Relaxed point defects in ZnLi4Ge2Te3S4 (C2)

Each is one defect in a periodic cell, named by the atoms that it adds and removes. Nearby atoms may have rearranged, and its site needn't be the most stable one. Unless it was free, the lattice is the bulk crystal's, which may come from another functional.

Li in place of one S atom (Ge8Li17S15Te12Zn4, charge +3), relaxed in r2SCAN+rVV10:
56
Lattice="0.6686 5.8523 -8.6767 0.6686 -5.8523 -8.6767 -12.8712 0 -0.0168" pbc="T T T"
Li -2.717 0.268 -15.574
Ge -6.209 -0.212 -14.921
S -7.899 -1.408 -14.213
S -1.731 1.845 -14.044
Li -9.601 0.049 -13.694
Te 0.997 -1.35 -13.005
Te -5.501 1.391 -12.977
Li -7.359 -2.624 -12.282
Li -1.094 0.404 -12.227
Li -7.488 3.201 -12.237
S -9.248 1.562 -11.971
S -2.84 -1.158 -11.899
Ge -10.965 2.655 -11.181
Ge -10.941 -2.919 -11.15
Ge -4.617 -0.162 -11.08
Li -1.931 -2.754 -10.471
S -6.331 -1.45 -10.469
S 0.074 1.584 -10.509
S -6.15 4.329 -10.525
S 0.146 -4.177 -10.415
Li -8.184 0.099 -10.336
Li -1.791 3.131 -10.301
Te -9.993 4.369 -9.52
Te -3.72 -4.314 -9.242
Te -3.671 1.429 -9.249
Te -10.298 -1.371 -9.142
Zn -5.793 -2.786 -8.632
Zn 0.566 0.338 -8.622
Zn -5.708 3.099 -8.593
Li 0.428 -2.885 -8.466
Te -7.793 -4.501 -8.108
Te -1.699 -1.06 -8.074
Te -7.716 1.488 -8.05
Te -1.309 4.617 -7.972
Li -9.69 3.075 -7.106
Li -9.203 -2.613 -6.918
S -11.609 1.619 -6.85
S -5.089 4.443 -6.818
S -5.278 -1.468 -6.749
Li -3.732 0.382 -6.613
Ge -6.94 -0.1 -6.161
Ge -0.465 2.886 -6.233
Ge -1.04 -2.529 -6.083
S -2.197 1.814 -5.44
S -8.703 -1.086 -5.284
Li -10.44 0.518 -5.078
Li -4.017 3.295 -5.024
Li -4.264 -2.538 -4.851
Te -12.41 -1.439 -4.352
Te -5.993 1.454 -4.284
Li -1.662 0.454 -3.59
S -3.36 -1.154 -3.161
S -9.903 1.803 -3.161
Ge -5.144 -0.142 -2.373
Li -8.647 0.113 -1.943
Zn -0.007 -0.277 -0.601

Li in place of one S atom (Ge8Li17S15Te12Zn4, charge -1), loosely relaxed in r2SCAN+rVV10:
56
Lattice="0.6686 5.8523 -8.6767 0.6686 -5.8523 -8.6767 -12.8712 0 -0.0168" pbc="T T T"
Li -3.029 -0.486 -16.486
Ge -6.278 -0.158 -15.028
S -8.019 -1.143 -14.124
Li -9.809 0.413 -13.886
Te -5.172 1.319 -13.156
Te -11.815 -1.38 -13.055
Li -7.517 3.11 -12.386
Li -7.41 -2.562 -12.299
Li -0.946 0.117 -11.937
S -9.268 1.641 -11.934
S -2.781 -1.346 -11.804
Ge -10.942 2.897 -11.215
Ge -11.019 -2.985 -11.116
Ge -4.498 -0.182 -11.081
S -6.221 4.295 -10.764
S 0.088 -4.284 -10.606
S -6.278 -1.382 -10.481
Li -8.161 0.134 -10.463
S 0.189 1.635 -10.504
Li -1.719 3.115 -10.455
Li -1.79 -2.763 -10.071
Te -10.052 4.541 -9.438
Te -10.114 -1.346 -9.341
Te -3.72 1.52 -9.316
Zn -5.901 2.989 -8.901
Zn -12.046 -5.565 -8.798
Zn -5.742 -2.659 -8.567
Zn -12.054 0.34 -8.63
Te -3.528 -3.881 -8.361
Te -7.773 -4.311 -8.11
Te -7.922 1.523 -8.095
Te -1.219 4.541 -8.092
Te -1.126 -1.214 -7.948
S -11.55 -4.268 -6.97
Li -3.258 0.147 -6.97
Li -9.72 3.281 -7.044
Li -9.777 -2.651 -6.943
S -5.397 4.175 -6.901
S -11.515 1.719 -6.811
S -5.288 -1.234 -6.726
Ge -0.473 2.88 -6.261
Ge -0.639 -3.265 -6.204
Ge -6.972 0.12 -6.149
Li -3.438 -2.857 -5.736
S -2.223 1.789 -5.516
S -8.658 -1.111 -5.412
Li -4.062 3.255 -5.065
Li -10.445 0.435 -5.031
Te -12.367 -1.475 -4.502
Li -5.625 -1.76 -4.341
Te -6.005 1.496 -4.141
Li -1.603 0.197 -3.798
S -3.359 -1.515 -3.598
S -9.911 1.807 -3.184
Ge -4.842 -0.235 -2.215
Li -8.639 0.147 -1.91

Li in place of one S atom (Ge8Li17S15Te12Zn4, charge +2, atomic moments summing to 0.6 μB), loosely relaxed in r2SCAN+rVV10:
56
Lattice="0.6686 5.8523 -8.6767 0.6686 -5.8523 -8.6767 -12.8712 0 -0.0168" pbc="T T T"
Li -2.851 0.335 -15.325
Ge -6.251 -0.03 -15.028
S -7.934 -1.1 -14.144
Li -9.716 0.431 -13.746
Te -5.236 1.531 -13.133
Te -11.752 -1.402 -12.971
Li -7.375 3.298 -12.285
Li -7.492 -2.441 -12.222
Li -0.845 0.247 -12.024
S -2.756 -1.099 -11.92
S -9.208 1.788 -11.867
Ge -4.499 -0.002 -11.138
Ge -10.948 2.858 -11.067
Ge -10.961 -2.975 -11.042
S 0.15 -4.25 -10.497
S -6.247 -1.234 -10.51
S -6.292 4.56 -10.485
Li -1.713 -2.678 -10.377
Li -8.191 0.229 -10.377
S 0.159 1.615 -10.398
Li -1.557 3.25 -10.179
Te -10.132 -1.321 -9.254
Te -3.704 1.626 -9.273
Te -10.128 4.491 -9.265
Te -3.738 -4.155 -9.204
Li -3.738 4.554 -9.052
Zn -12.071 -5.561 -8.707
Zn -5.904 3.025 -8.678
Zn -5.765 -2.551 -8.626
Zn -12.155 0.227 -8.597
Te -7.778 -4.191 -8.092
Te -1.341 -1.399 -7.97
Te -7.925 1.587 -8.005
Te -1.308 4.744 -7.776
Li -3.282 0.247 -6.954
S -11.447 -4.243 -6.883
Li -9.669 -2.616 -6.879
S -5.188 4.465 -6.908
S -5.222 -1.211 -6.779
S -11.669 1.602 -6.769
Li -9.827 3.197 -6.841
Ge -0.392 -3.108 -6.247
Ge -7.006 0.007 -6.193
Ge -0.51 2.877 -6.125
S -8.701 -1.09 -5.351
S -2.286 1.805 -5.43
Li -4.034 3.352 -5.059
Li -10.561 0.4 -4.967
Li -4.286 -2.134 -4.825
Te 0.245 -1.514 -4.271
Te -6.124 1.658 -4.335
Li -1.695 0.44 -3.578
S -9.898 1.808 -3.175
S -3.508 -1.025 -2.919
Ge -5.337 0.142 -2.412
Li -8.891 0.203 -1.728

Li in place of one Te atom (Ge8Li17S16Te11Zn4, charge +1), loosely relaxed in r2SCAN+rVV10:
56
Lattice="0.6686 5.8523 -8.6767 0.6686 -5.8523 -8.6767 -12.8712 0 -0.0168" pbc="T T T"
Li -2.666 0.25 -15.5
Ge -6.283 -0.106 -14.836
S -8.019 -1.237 -14.116
S -1.638 1.827 -14.091
Li -9.752 0.375 -13.798
Li -3.317 -2.372 -13.699
Te -11.868 -1.308 -13.008
Te -5.354 1.393 -12.881
Li -1.125 0.377 -12.312
Li -7.388 3.316 -12.291
Li -7.548 -2.548 -12.198
S -9.191 1.75 -11.924
Li -2.305 -3.761 -11.592
S -2.719 -1.302 -11.531
Ge -10.955 2.948 -11.383
Ge -11.137 -2.892 -11.073
Ge -4.568 -0.183 -10.941
S 0.151 1.703 -10.682
S -6.268 4.551 -10.469
S -0.063 -4.123 -10.431
S -6.349 -1.409 -10.385
Li -1.758 3.182 -10.446
Li -8.251 0.169 -10.335
Te -10.234 4.512 -9.456
Li -1.504 -2.357 -9.391
Te -3.636 1.552 -9.26
Te -3.751 -4.234 -9.132
Te -10.333 -1.35 -9.143
Zn -11.771 0.771 -8.89
Zn 0.646 -5.64 -8.69
Zn -5.682 3.176 -8.645
Zn -5.817 -2.697 -8.504
Te -7.728 1.605 -8.043
Te -1.442 4.492 -8.04
Te -7.848 -4.241 -7.872
Li -9.752 3.196 -7.063
S -11.749 -4.434 -6.828
Li -3.463 0.388 -6.802
S -11.662 1.638 -6.795
S -5.179 4.531 -6.795
Ge -0.723 -3.001 -6.686
Li -9.985 -2.725 -6.696
S -5.15 -1.319 -6.715
Ge -6.893 -0.004 -6.19
Ge -0.52 2.964 -6.209
S -8.643 -1.06 -5.411
S -2.195 1.788 -5.326
Li -10.424 0.487 -5.008
Li -4.034 -2.507 -4.893
Te -12.39 -1.472 -4.724
Te -6.078 1.613 -4.251
Li -1.289 0.231 -3.667
S -3.406 -0.938 -3.139
S -10.059 1.821 -3.067
Ge -5.231 0.015 -2.342
Li -8.861 0.271 -1.604

Li in place of one Te atom (Ge8Li17S16Te11Zn4, charge +3), loosely relaxed in r2SCAN+rVV10:
56
Lattice="0.6686 5.8523 -8.6767 0.6686 -5.8523 -8.6767 -12.8712 0 -0.0168" pbc="T T T"
Li -2.679 0.179 -15.711
Ge -6.287 -0.098 -14.95
S -7.996 -1.211 -14.166
S -1.592 1.793 -14.209
Li -9.721 0.289 -13.668
Li -3.393 -2.339 -13.627
Te -5.405 1.537 -13.083
Te -11.848 -1.396 -12.948
Li -7.449 -2.585 -12.321
Li -7.387 3.308 -12.258
Li -1.093 0.343 -12.241
S -9.192 1.751 -11.889
S -2.872 -1.092 -11.604
Li -1.874 -3.241 -11.305
Ge -11.035 -3.042 -11.073
Ge -4.732 0.033 -11.112
Ge -10.887 2.892 -11.123
S 0.162 1.671 -10.609
S 0.107 -4.334 -10.471
S -6.383 -1.349 -10.523
S -6.247 4.522 -10.507
Li -8.307 0.125 -10.333
Li -1.779 3.114 -10.337
Te -3.687 -4.249 -9.309
Te -3.738 1.573 -9.25
Te -10.099 4.487 -9.295
Te -10.297 -1.432 -9.172
Li -3.364 -1.329 -9.079
Zn -11.815 0.605 -8.844
Zn 0.646 -5.781 -8.729
Zn -5.838 -2.79 -8.725
Zn -5.759 3.191 -8.643
Te -7.832 -4.311 -8.069
Te -7.787 1.579 -8.064
Te -1.385 4.446 -8.001
S -11.555 -4.403 -6.872
S -5.087 -1.395 -6.934
Li -9.808 3.091 -6.927
Li -9.697 -2.755 -6.812
S -11.738 1.504 -6.759
S -5.181 4.516 -6.812
Li -3.836 0.691 -6.573
Ge -6.871 -0.097 -6.328
Ge -0.532 2.899 -6.145
Ge -0.254 -3.434 -5.784
S -8.561 -1.176 -5.463
S -2.265 1.869 -5.221
Li -10.229 0.476 -5.148
Li -4.045 -2.453 -5.018
Te -12.353 -1.428 -4.474
Te -6.003 1.48 -4.393
Li -1.54 0.204 -3.648
S -3.419 -1.168 -3.157
S -9.943 1.76 -3.173
Ge -5.188 -0.075 -2.454
Li -8.808 0.195 -1.759

Li in place of one Te atom (Ge8Li17S16Te11Zn4, charge -1), loosely relaxed in r2SCAN+rVV10:
56
Lattice="0.6686 5.8523 -8.6767 0.6686 -5.8523 -8.6767 -12.8712 0 -0.0168" pbc="T T T"
Li -2.59 0.242 -15.537
Ge -6.248 -0.13 -14.937
S -7.972 -1.232 -14.14
S -1.52 1.817 -14.117
Li -9.69 0.426 -13.722
Te -11.835 -1.424 -12.981
Te -5.399 1.464 -13.04
Li -7.446 -2.567 -12.25
Li -1.107 0.42 -12.272
Li -7.484 3.231 -12.324
S -2.853 -1.229 -11.941
S -9.248 1.78 -11.859
Ge -11.14 3.059 -11.493
Ge -11.003 -3.009 -11.06
Ge -4.574 -0.12 -11.13
S 0.122 1.542 -10.584
S 0.156 -4.31 -10.45
S -6.319 -1.366 -10.483
S -6.373 4.495 -10.541
Li -1.697 -2.667 -10.409
Li -8.247 0.204 -10.433
Li -1.692 3.053 -10.387
Te -3.766 1.586 -9.36
Te -3.67 -4.316 -9.325
Te -10.179 -1.368 -9.268
Te -10.229 4.398 -9.257
Zn 0.558 0.192 -8.825
Zn -5.694 -2.72 -8.658
Zn -5.8 3.137 -8.717
Zn -12.073 -5.64 -8.557
Te -1.397 -1.418 -8.127
Te -7.83 1.561 -8.05
Te -7.725 -4.295 -8.048
Te -1.354 4.466 -8.005
Li -3.332 0.178 -7.109
Li -9.768 -2.826 -6.973
Li -9.801 3.12 -6.963
S -5.157 4.479 -6.886
S -5.179 -1.352 -6.816
S -11.694 1.43 -6.775
S -11.623 -4.301 -6.74
Ge -6.956 -0.098 -6.273
Ge -0.463 2.885 -6.204
Li -0.523 -0.122 -5.97
Ge -0.312 -2.799 -5.86
S -8.7 -1.209 -5.5
S -2.162 1.626 -5.451
Li -3.991 -2.589 -5.064
Li -4.041 3.216 -5.128
Li -10.272 0.493 -5.05
Te -6.096 1.476 -4.339
Li -2.056 0.634 -3.289
S -3.509 -1.211 -3.175
S -9.906 1.75 -3.123
Ge -5.269 -0.114 -2.409
Li -8.991 0.107 -1.596

Li in place of one Te atom (Ge8Li17S16Te11Zn4, charge -3), loosely relaxed in r2SCAN+rVV10:
56
Lattice="0.6686 5.8523 -8.6767 0.6686 -5.8523 -8.6767 -12.8712 0 -0.0168" pbc="T T T"
Li -2.641 0.452 -15.551
S -4.557 -1.236 -15.501
Ge -6.356 -0.044 -14.898
S -8.08 -1.156 -14.112
S -1.492 1.891 -14.026
Li -9.886 0.462 -13.712
Te 1.006 -1.687 -13.374
Te -5.432 1.544 -13.013
Li -0.888 0.412 -12.268
Li -7.584 -2.552 -12.214
Li -7.48 3.239 -12.19
S -2.825 -1.107 -11.892
S -9.365 1.894 -11.881
Ge -11.034 -3.125 -11.405
Ge -11.22 3.145 -11.278
Ge -4.558 -0.012 -11.101
S 0.17 -4.454 -10.673
Li -1.65 -2.76 -10.514
S -6.377 -1.221 -10.529
Li -8.325 0.353 -10.422
S 0.142 1.567 -10.399
S -6.437 4.529 -10.437
Li -1.703 3.164 -10.29
Te -10.164 -1.503 -9.592
Te -3.764 -4.171 -9.381
Te -3.794 1.662 -9.286
Te -10.29 4.327 -9.021
Zn -5.787 -2.649 -8.76
Zn -12.148 0.103 -8.661
Zn 0.638 -5.618 -8.586
Zn -5.841 3.189 -8.593
Te -1.35 -1.484 -8.178
Te -7.797 -4.231 -8.058
Te -1.571 4.776 -8.118
Te -7.882 1.599 -7.914
Li -9.858 -2.667 -7.114
Li -3.191 0.151 -7.088
S -5.056 -1.356 -6.928
S -11.638 -4.231 -6.845
Ge -0.716 2.431 -6.706
Li -10.416 3.016 -6.646
S -11.386 0.672 -6.539
Ge -6.818 -0.16 -6.297
Ge -0.333 -2.71 -5.966
S -8.451 -1.418 -5.522
S -2.557 1.714 -5.459
Li -9.425 0.705 -5.413
Li -4.008 -2.563 -5.103
Li -4.138 3.364 -5.053
Li -11.848 -0.802 -4.705
Te -6.173 1.464 -4.315
Li -2.065 0.482 -3.581
S -3.639 -1.25 -3.172
S -9.902 1.52 -3.246
Ge -5.324 -0.088 -2.366
Li -9.102 0.061 -1.494

Li in place of one Te atom (Ge8Li17S16Te11Zn4, charge +2, atomic moments summing to 0.6 μB), loosely relaxed in r2SCAN+rVV10:
56
Lattice="0.6686 5.8523 -8.6767 0.6686 -5.8523 -8.6767 -12.8712 0 -0.0168" pbc="T T T"
Li -2.698 0.235 -15.523
Ge -6.276 -0.115 -14.865
S -8.006 -1.236 -14.12
S -1.667 1.848 -14.086
Li -3.335 -2.388 -13.745
Li -9.719 0.341 -13.719
Te 0.996 -1.315 -12.988
Te -5.333 1.389 -12.928
Li -1.12 0.343 -12.277
Li -7.353 3.301 -12.287
Li -7.555 -2.544 -12.199
S -9.174 1.752 -11.882
Li -2.394 -3.81 -11.655
S -2.748 -1.322 -11.601
Ge -10.922 2.927 -11.284
Ge -11.14 -2.892 -11.071
Ge -4.583 -0.182 -10.98
S 0.142 1.718 -10.671
S -6.26 4.54 -10.474
S -0.086 -4.106 -10.428
S -6.356 -1.402 -10.406
Li -1.771 3.207 -10.427
Li -8.262 0.146 -10.296
Li -1.608 -2.335 -9.6
Te -10.218 4.552 -9.422
Te -3.63 1.533 -9.291
Te -3.763 -4.216 -9.123
Te -10.366 -1.355 -9.129
Zn -11.793 0.76 -8.882
Zn 0.589 -5.663 -8.732
Zn -5.685 3.144 -8.665
Zn -5.832 -2.681 -8.523
Te -7.74 1.597 -8.033
Te -1.462 4.508 -8.029
Te -7.841 -4.264 -7.914
Li -9.749 3.205 -7.056
S -11.668 -4.441 -6.851
Li -3.553 0.453 -6.811
S -11.67 1.646 -6.804
S -5.182 4.514 -6.83
Li -9.852 -2.723 -6.713
S -5.159 -1.321 -6.727
Ge -0.528 -3.134 -6.31
Ge -6.896 -0.01 -6.185
Ge -0.525 2.966 -6.213
S -8.637 -1.064 -5.386
S -2.205 1.784 -5.355
Li -10.339 0.566 -5.076
Li -4.069 -2.424 -4.869
Te -12.334 -1.436 -4.622
Te -6.088 1.617 -4.248
Li -1.316 0.26 -3.682
S -3.397 -0.911 -3.121
S -10.072 1.819 -3.077
Ge -5.24 0.021 -2.334
Li -8.834 0.268 -1.654

Li in place of one Te atom (Ge8Li17S16Te11Zn4, charge -2, atomic moments summing to 0.6 μB), loosely relaxed in r2SCAN+rVV10:
56
Lattice="0.6686 5.8523 -8.6767 0.6686 -5.8523 -8.6767 -12.8712 0 -0.0168" pbc="T T T"
Li -2.583 0.327 -15.526
Ge -6.312 -0.094 -14.912
S -8.048 -1.179 -14.095
S -1.482 1.888 -14.081
Li -9.806 0.481 -13.704
Te -11.845 -1.511 -13.133
Te -5.439 1.504 -13.032
Li -0.979 0.446 -12.27
Li -7.51 3.251 -12.277
Li -7.534 -2.6 -12.224
S -2.851 -1.138 -11.928
S -9.333 1.86 -11.856
Ge -11.189 3.136 -11.351
Ge -11.023 -3.083 -11.242
Ge -4.588 -0.062 -11.113
S 0.167 -4.438 -10.622
Li -1.674 -2.753 -10.53
S -6.368 -1.302 -10.509
S 0.133 1.585 -10.48
S -6.432 4.495 -10.487
Li -8.31 0.287 -10.417
Li -1.757 3.065 -10.358
Te -3.707 -4.255 -9.358
Te -10.17 -1.475 -9.417
Te -3.822 1.594 -9.289
Te -10.243 4.375 -9.126
Zn -5.735 -2.701 -8.723
Zn 0.632 0.141 -8.736
Zn -12.183 -5.638 -8.605
Zn -5.855 3.161 -8.64
Te -1.364 -1.489 -8.203
Te -7.76 -4.278 -8.057
Te -1.484 4.612 -8.147
Te -7.922 1.596 -7.936
Li -9.808 -2.807 -7.06
Li -3.206 0.116 -7.077
S -5.132 -1.367 -6.881
S -11.646 -4.287 -6.817
S -5.203 4.541 -6.845
Li -10.269 3.244 -6.728
S -11.644 1.019 -6.617
Ge -0.592 2.655 -6.383
Ge -6.902 -0.15 -6.289
Ge -0.321 -2.71 -6.003
S -8.648 -1.29 -5.529
Li -9.574 0.879 -5.506
S -2.419 1.672 -5.452
Li -4.022 -2.603 -5.106
Li -4.11 3.284 -5.074
Li -11.905 -0.682 -4.747
Te -6.149 1.443 -4.322
Li -2.049 0.46 -3.506
S -9.954 1.567 -3.26
S -3.615 -1.278 -3.188
Ge -5.311 -0.126 -2.379
Li -9.047 0.09 -1.57

Li in place of one Zn atom (Ge8Li17S16Te12Zn3, charge -1), relaxed in r2SCAN+rVV10:
56
Lattice="0.6686 5.8523 -8.6767 0.6686 -5.8523 -8.6767 -12.8712 0 -0.0168" pbc="T T T"
Li -2.607 0.19 -15.639
Ge -6.289 -0.066 -14.948
S -8.03 -1.163 -14.18
S -1.597 1.793 -14.148
Li -9.834 0.386 -13.818
Te -11.861 -1.424 -13.108
Te -5.437 1.508 -13.027
Li -7.484 -2.542 -12.32
Li -1.025 0.362 -12.338
Li -7.502 3.299 -12.297
S -2.84 -1.157 -11.887
S -9.244 1.691 -11.95
Ge -11.059 -2.989 -11.163
Ge -4.587 -0.07 -11.104
Ge -10.959 2.79 -11.108
S 0.099 -4.224 -10.554
S -6.335 -1.353 -10.529
S 0.137 1.523 -10.547
S -6.334 4.524 -10.528
Li -1.741 -2.71 -10.409
Li -8.211 0.202 -10.39
Li -1.704 3.115 -10.424
Te -3.727 -4.269 -9.306
Te -10.179 -1.361 -9.345
Te -3.732 1.599 -9.329
Te -10.134 4.406 -9.336
Li -12.195 -5.575 -8.7
Zn -5.767 -2.701 -8.687
Zn -12.199 0.213 -8.697
Zn -5.767 3.175 -8.685
Te -7.812 -4.27 -8.072
Te -1.396 4.413 -8.054
Te -1.362 -1.354 -8.034
Te -7.811 1.601 -8.044
Li -9.799 -2.708 -6.969
Li -3.327 0.208 -6.984
Li -9.833 3.125 -6.956
S -11.64 -4.223 -6.823
S -5.204 -1.347 -6.846
S -11.671 1.534 -6.834
S -5.198 4.53 -6.847
Ge -6.954 -0.069 -6.268
Ge -0.575 2.798 -6.269
Ge -0.48 -2.987 -6.218
S -8.702 -1.157 -5.486
S -2.29 1.702 -5.426
Li -4.053 -2.536 -5.059
Li -4.036 3.304 -5.08
Li -10.515 0.365 -5.046
Te 0.326 -1.425 -4.263
Te -6.096 1.505 -4.346
Li -1.701 0.384 -3.562
S -3.506 -1.166 -3.193
S -9.944 1.787 -3.229
Ge -5.245 -0.068 -2.425
Li -8.924 0.186 -1.745

Li in place of one Ge atom (Ge7Li17S16Te12Zn4, charge -3), loosely relaxed in r2SCAN+rVV10:
56
Lattice="0.6686 5.8523 -8.6767 0.6686 -5.8523 -8.6767 -12.8712 0 -0.0168" pbc="T T T"
Li -2.579 0.149 -15.619
Ge -6.258 -0.069 -14.909
S -7.942 -1.265 -14.149
S -1.901 1.671 -14.105
Li -9.705 0.307 -13.794
Te -11.851 -1.393 -13.034
Te -5.523 1.497 -12.946
Li -1.176 0.381 -12.394
Li -7.541 3.394 -12.316
Li -7.47 -2.543 -12.211
S -9.194 1.735 -11.937
S -2.908 -1.246 -11.822
Ge -10.992 2.879 -11.295
Ge -11.053 -2.986 -11.107
Ge -4.593 -0.081 -11.065
S 0.191 1.53 -10.618
Li -1.683 3.064 -10.637
S 0.113 -4.302 -10.523
S -6.348 -1.341 -10.427
Li -8.248 0.198 -10.388
Li -1.701 -2.636 -10.254
Te -3.74 1.672 -9.364
Te -10.131 4.403 -9.383
Te -10.195 -1.373 -9.285
Te -3.698 -4.238 -9.232
Zn -5.781 3.23 -8.757
Zn -12.066 -5.643 -8.688
Zn 0.541 0.234 -8.702
Zn -5.727 -2.678 -8.575
Te -1.321 4.424 -8.171
Te -7.797 1.626 -8.086
Te -1.326 -1.323 -8.002
Te -7.807 -4.192 -7.95
Li -3.197 0.252 -7.057
Li -9.797 3.159 -6.996
S -11.619 1.595 -6.854
S -5.185 4.529 -6.883
S -11.517 -4.569 -6.838
Li -10.093 -2.73 -6.835
S -5.169 -1.24 -6.799
Li -0.616 -3.424 -6.343
Ge -6.951 -0.004 -6.256
Ge -0.481 2.884 -6.281
S -8.722 -1.072 -5.516
S -2.228 1.814 -5.461
Li -4.029 3.349 -5.1
Li -4.078 -2.561 -5.024
Li -10.63 0.345 -4.975
Te -12.515 -1.569 -4.539
Te -6.094 1.595 -4.342
Li -1.509 0.306 -3.715
S -3.492 -1.059 -3.223
S -9.947 1.787 -3.195
Ge -5.206 0.041 -2.407
S -7.008 -1.221 -1.883
Li -8.927 0.281 -1.621

Li in place of one Ge atom (Ge7Li17S16Te12Zn4, charge -2, atomic moments summing to 0.6 μB), loosely relaxed in r2SCAN+rVV10:
56
Lattice="0.6686 5.8523 -8.6767 0.6686 -5.8523 -8.6767 -12.8712 0 -0.0168" pbc="T T T"
Li -2.593 0.12 -15.579
Ge -6.25 -0.098 -14.886
S -7.946 -1.305 -14.177
S -1.892 1.735 -14.159
Li -9.703 0.264 -13.864
Te -11.845 -1.368 -13.045
Te -5.527 1.457 -12.901
Li -1.191 0.394 -12.453
Li -7.54 3.382 -12.293
Li -7.479 -2.555 -12.226
S -9.242 1.731 -12.036
S -2.849 -1.233 -11.722
Ge -11.05 2.851 -11.428
Ge -11.064 -2.955 -11.111
Ge -4.59 -0.107 -11.014
S 0.137 1.548 -10.681
Li -1.734 3.073 -10.571
S 0.094 -4.263 -10.515
S -6.3 4.583 -10.527
S -6.346 -1.378 -10.424
Li -8.247 0.204 -10.45
Li -1.708 -2.682 -10.135
Te -10.178 4.409 -9.557
Te -10.199 -1.343 -9.287
Te -3.713 1.612 -9.292
Te -3.722 -4.286 -9.188
Zn -12.076 -5.657 -8.728
Zn 0.647 0.335 -8.738
Zn -5.742 3.212 -8.698
Zn -5.751 -2.714 -8.572
Te -1.327 4.447 -8.153
Te -7.778 1.609 -8.112
Te -7.808 -4.247 -7.952
Te -1.288 -1.172 -7.89
Li -9.774 3.21 -7.124
S -11.472 -4.559 -6.902
Li -10.01 -2.745 -6.854
Li -3.299 0.27 -6.87
S -11.591 1.659 -6.879
S -5.2 -1.287 -6.777
S -5.167 4.494 -6.816
Li -0.588 -3.549 -6.395
Ge -6.957 -0.01 -6.253
Ge -0.476 2.917 -6.274
S -8.72 -1.077 -5.498
S -2.215 1.855 -5.426
Li -4.139 -2.584 -4.984
Li -10.575 0.409 -5.025
Li -4.013 3.362 -4.996
Te 0.306 -1.47 -4.658
Te -6.091 1.573 -4.321
Li -1.558 0.347 -3.681
S -3.486 -1.078 -3.219
S -9.966 1.802 -3.175
Ge -5.2 0.017 -2.397
Li -8.887 0.265 -1.662

Zn in place of one S atom (Ge8Li16S15Te12Zn5, charge +2), loosely relaxed in r2SCAN+rVV10:
56
Lattice="0.6686 5.8523 -8.6767 0.6686 -5.8523 -8.6767 -12.8712 0 -0.0168" pbc="T T T"
Zn -1.615 0.852 -15.892
Ge -6.194 -0.01 -14.971
S -7.892 -1.143 -14.175
Li -9.691 0.392 -13.844
Li -3.355 -2.386 -13.73
Te -11.781 -1.337 -12.977
Te -5.368 1.546 -13.001
Li -7.508 -2.418 -12.206
Li -7.487 3.308 -12.2
Li -0.94 0.225 -12.002
S -9.279 1.718 -11.922
S -2.835 -1.104 -11.822
Ge -4.577 -0.005 -11.053
Ge -11.031 2.776 -11.134
Ge -10.966 -2.933 -11.036
S 0.163 -4.26 -10.535
Li -1.664 -2.646 -10.37
S -6.308 -1.266 -10.428
Li -8.211 0.251 -10.375
S 0.115 1.548 -10.356
Li -1.724 3.067 -10.376
S -6.302 4.58 -10.429
Te -10.069 4.436 -9.402
Te -3.748 -4.053 -9.205
Te -10.129 -1.307 -9.229
Te -3.772 1.624 -9.205
Li -3.725 4.64 -8.92
Zn -11.909 -5.556 -8.783
Zn -5.858 -2.515 -8.503
Zn -12.176 0.204 -8.538
Zn -5.909 3.091 -8.548
Te -7.807 -4.194 -8.024
Te -1.344 -1.365 -7.977
Te -7.915 1.58 -7.972
Te -1.124 4.517 -8.04
S -11.509 -4.262 -6.922
Li -3.286 0.239 -6.908
Li -9.817 3.207 -6.892
S -5.1 4.569 -6.888
Li -9.749 -2.625 -6.843
S -5.243 -1.203 -6.688
S -11.645 1.604 -6.718
Ge -0.626 -3.331 -6.388
Ge -7.035 0.022 -6.124
Ge -0.48 2.859 -6.064
S -2.304 1.859 -5.413
S -8.735 -1.09 -5.311
Li -10.654 0.321 -4.888
Li -4.31 -2.248 -4.777
Te 0.047 -1.716 -4.376
Te -6.12 1.688 -4.29
Li -1.69 0.43 -3.615
S -9.926 1.842 -3.197
S -3.506 -1.002 -2.92
Ge -5.348 0.112 -2.398
Li -8.852 0.284 -1.735

Zn in place of one S atom (Ge8Li16S15Te12Zn5, charge -2), loosely relaxed in r2SCAN+rVV10:
56
Lattice="0.6686 5.8523 -8.6767 0.6686 -5.8523 -8.6767 -12.8712 0 -0.0168" pbc="T T T"
Li -2.942 -0.311 -15.581
Ge -6.354 -0.193 -14.962
Zn -1.719 1.529 -14.283
S -8.153 -1.182 -14.165
Li -9.912 0.433 -13.893
Te 0.916 -1.314 -12.981
Te -5.546 1.304 -12.963
Li -7.551 3.276 -12.422
Li -7.479 -2.543 -12.309
Li -1.199 0.261 -12.02
S -9.326 1.768 -12.019
S -2.896 -1.404 -11.802
Ge -11.013 2.989 -11.302
Ge -11.055 -2.916 -11.112
Ge -4.578 -0.238 -11.037
S -6.336 4.288 -10.69
S 0.059 -4.228 -10.587
Li -8.101 0.192 -10.638
S 0.145 1.736 -10.569
S -6.292 -1.503 -10.4
Li -1.787 3.181 -10.372
Li -1.809 -2.75 -10.116
Te -10.14 4.567 -9.46
Te -10.089 -1.222 -9.413
Te -3.763 1.511 -9.317
Zn -5.911 3.029 -8.866
Zn -12.12 -5.542 -8.798
Zn -12.009 0.494 -8.727
Zn -5.616 -2.731 -8.472
Te -3.392 -4.016 -8.339
Te -1.099 -1.061 -8.166
Te -7.9 1.472 -8.191
Te -7.685 -4.35 -8.12
Te -1.334 4.618 -8.015
S -11.429 -4.188 -7.064
Li -9.64 -2.643 -7.123
Li -9.696 3.224 -7.149
Li -3.234 0.117 -6.975
S -11.548 1.775 -6.81
S -5.439 4.189 -6.844
S -5.248 -1.252 -6.711
Ge -0.449 -2.997 -6.442
Ge -6.999 0.041 -6.206
Ge -0.512 2.938 -6.238
S -8.754 -1.117 -5.525
S -2.256 1.793 -5.529
Li -10.438 0.5 -5.056
Li -4.19 3.123 -5.008
Li -4.484 -2.48 -4.805
Te -12.439 -1.313 -4.537
Te -6.21 1.48 -4.244
Li -1.659 0.332 -3.716
S -3.404 -1.193 -3.233
S -9.957 1.845 -3.167
Ge -5.139 -0.053 -2.164
Li -8.709 0.15 -1.883
